Relaxed structures from a DFT study of a free-standing 0.8 nm thick (110) film of CoAl (Pm-3m); 4 atomic layers, with 8.9 Cl atoms/nm² adsorbed in an ordered layer on the top face

They can include metastable forms, forms that only their symmetry keeps from distorting, and reference structures, such as a clean host or a free molecule. Many lattices were held, and may come from another functional.

A film (4 Al, 1 Cl and 4 Co atoms), relaxed in PBEsol:
9
Lattice="2.8232 0 0 0 3.9926 0 0 0 21" pbc="T T F"
Al 1.426 0.051 7.413
Co 0.015 2.043 7.61
Co 0.015 0.075 9.509
Al 1.427 2.078 9.533
Al 1.427 0.096 11.483
Co 0.015 2.088 11.541
Co 0.015 0.247 13.376
Al 1.427 2.193 13.629
Cl 0.015 3.167 15.346

A film (4 Al, 1 Cl and 4 Co atoms), relaxed in PBEsol:
9
Lattice="2.8232 0 0 0 3.9926 0 0 0 21" pbc="T T F"
Al 1.426 0.014 7.364
Co 0.014 2.012 7.553
Co 0.014 0.002 9.472
Al 1.426 1.996 9.467
Al 1.426 3.986 11.447
Co 0.014 1.989 11.472
Co 0.014 3.875 13.412
Al 1.426 1.961 13.469
Cl 1.426 0.527 15.262

A film (4 Al, 1 Cl and 4 Co atoms, net moment 0.6 μB), relaxed in PBEsol:
9
Lattice="2.8232 0 0 0 3.9926 0 0 0 21" pbc="T T F"
Al 1.426 0.013 7.36
Co 0.014 2.011 7.552
Co 0.014 0.003 9.472
Al 1.426 1.997 9.465
Al 1.426 3.99 11.441
Co 0.014 1.993 11.478
Co 0.014 3.88 13.436
Al 1.426 1.963 13.46
Cl 1.426 0.514 15.255
